Relaxed crystal structures

MgTiO3 (R-3), relaxed in PBE:
{"group": "R-3", "cell": {"a": 5.096, "c": 14.035}, "sites": [["Mg", "6c", 0, 0, 0.1451], ["Ti", "6c", 0, 0, 0.3565], ["O", "18f", 0.0166, 0.3718, 0.9201]]}

MgWO4 (P2/c), relaxed in PBE:
{"group": "P2/c", "cell": {"a": 4.737, "b": 5.757, "c": 4.97, "beta": 90.65}, "sites": [["Mg", "2f", 0.5, 0.6727, 0.25], ["W", "2e", 0, 0.1814, 0.25], ["O", "4g", 0.2148, 0.8924, 0.4372], ["O", "4g", 0.2568, 0.3752, 0.3994]]}

Mg2Hf5O12 (P-1), relaxed in PBE:
{"group": "P-1", "cell": {"a": 6.024, "b": 6.24, "c": 6.26, "alpha": 100.2, "beta": 98.87, "gamma": 98.38}, "sites": [["Hf", "1a", 0, 0, 0], ["Mg", "2i", 0.134, 0.3202, 0.5903], ["Hf", "2i", 0.6108, 0.1486, 0.331], ["Hf", "2i", 0.2974, 0.6066, 0.1332], ["O", "2i", 0.325, 0.9442, 0.1043], ["O", "2i", 0.0769, 0.3214, 0.9349], ["O", "2i", 0.9365, 0.1114, 0.3128], ["O", "2i", 0.4479, 0.5986, 0.8343], ["O", "2i", 0.8075, 0.4229, 0.5796], ["O", "2i", 0.5796, 0.821, 0.4117]]}

MgHfO3 (R-3), relaxed in PBE:
{"group": "R-3", "cell": {"a": 5.348, "c": 14.277}, "sites": [["Mg", "6c", 0, 0, 0.1445], ["Hf", "6c", 0, 0, 0.356], ["O", "18f", 0.0297, 0.3699, 0.9182]]}

MgTa2O6 (P42/mnm), relaxed in PBE:
{"group": "P4_2/mnm", "cell": {"a": 4.773, "c": 9.252}, "sites": [["Mg", "2a", 0, 0, 0], ["Ta", "4e", 0, 0, 0.332], ["O", "4f", 0.3114, 0.3114, 0], ["O", "8j", 0.2973, 0.2973, 0.3235]]}

Lu2MgO4 (Fd-3m), relaxed in PBE:
{"group": "Fd-3m", "origin": 2, "cell": {"a": 9.192}, "sites": [["Mg", "8a", 0.125, 0.125, 0.125], ["Lu", "16d", 0.5, 0.5, 0.5], ["O", "32e", 0.2564, 0.2564, 0.2564]]}

MgHfO3 (R3c), relaxed in PBE:
{"group": "R3c", "cell": {"a": 5.311, "c": 14.352}, "sites": [["Mg", "6a", 0, 0, 0.288], ["Hf", "6a", 0, 0, -0.001], ["O", "18b", 0.0355, 0.3604, 0.0629]]}

MgTiO3 (R3c), relaxed in PBE:
{"group": "R3c", "cell": {"a": 5.115, "c": 13.9}, "sites": [["Mg", "6a", 0, 0, 0.288], ["Ti", "6a", 0, 0, 0.0031], ["O", "18b", 0.0427, 0.3452, 0.0614]]}

MgHfO3 (Pnma), relaxed in PBE:
{"group": "Pbnm", "cell": {"a": 5.35, "b": 5.507, "c": 7.859}, "sites": [["Mg", "4c", 1.0032, 0.0364, 0.25], ["Hf", "4b", 0, 0.5, 0], ["O", "4c", 0.1304, 0.4203, 0.25], ["O", "8d", 0.6697, 0.3252, 0.0698]]}

MgHf2O5 (Cmcm), relaxed in PBE:
{"group": "Cmcm", "cell": {"a": 3.983, "b": 10.381, "c": 10.509}, "sites": [["Mg", "4c", 0, 0.1849, 0.25], ["Hf", "8f", 0, 0.1368, 0.5682], ["O", "4c", 0, 0.7729, 0.25], ["O", "8f", 0, 0.0489, 0.1133], ["O", "8f", 0, 0.3066, 0.0668]]}
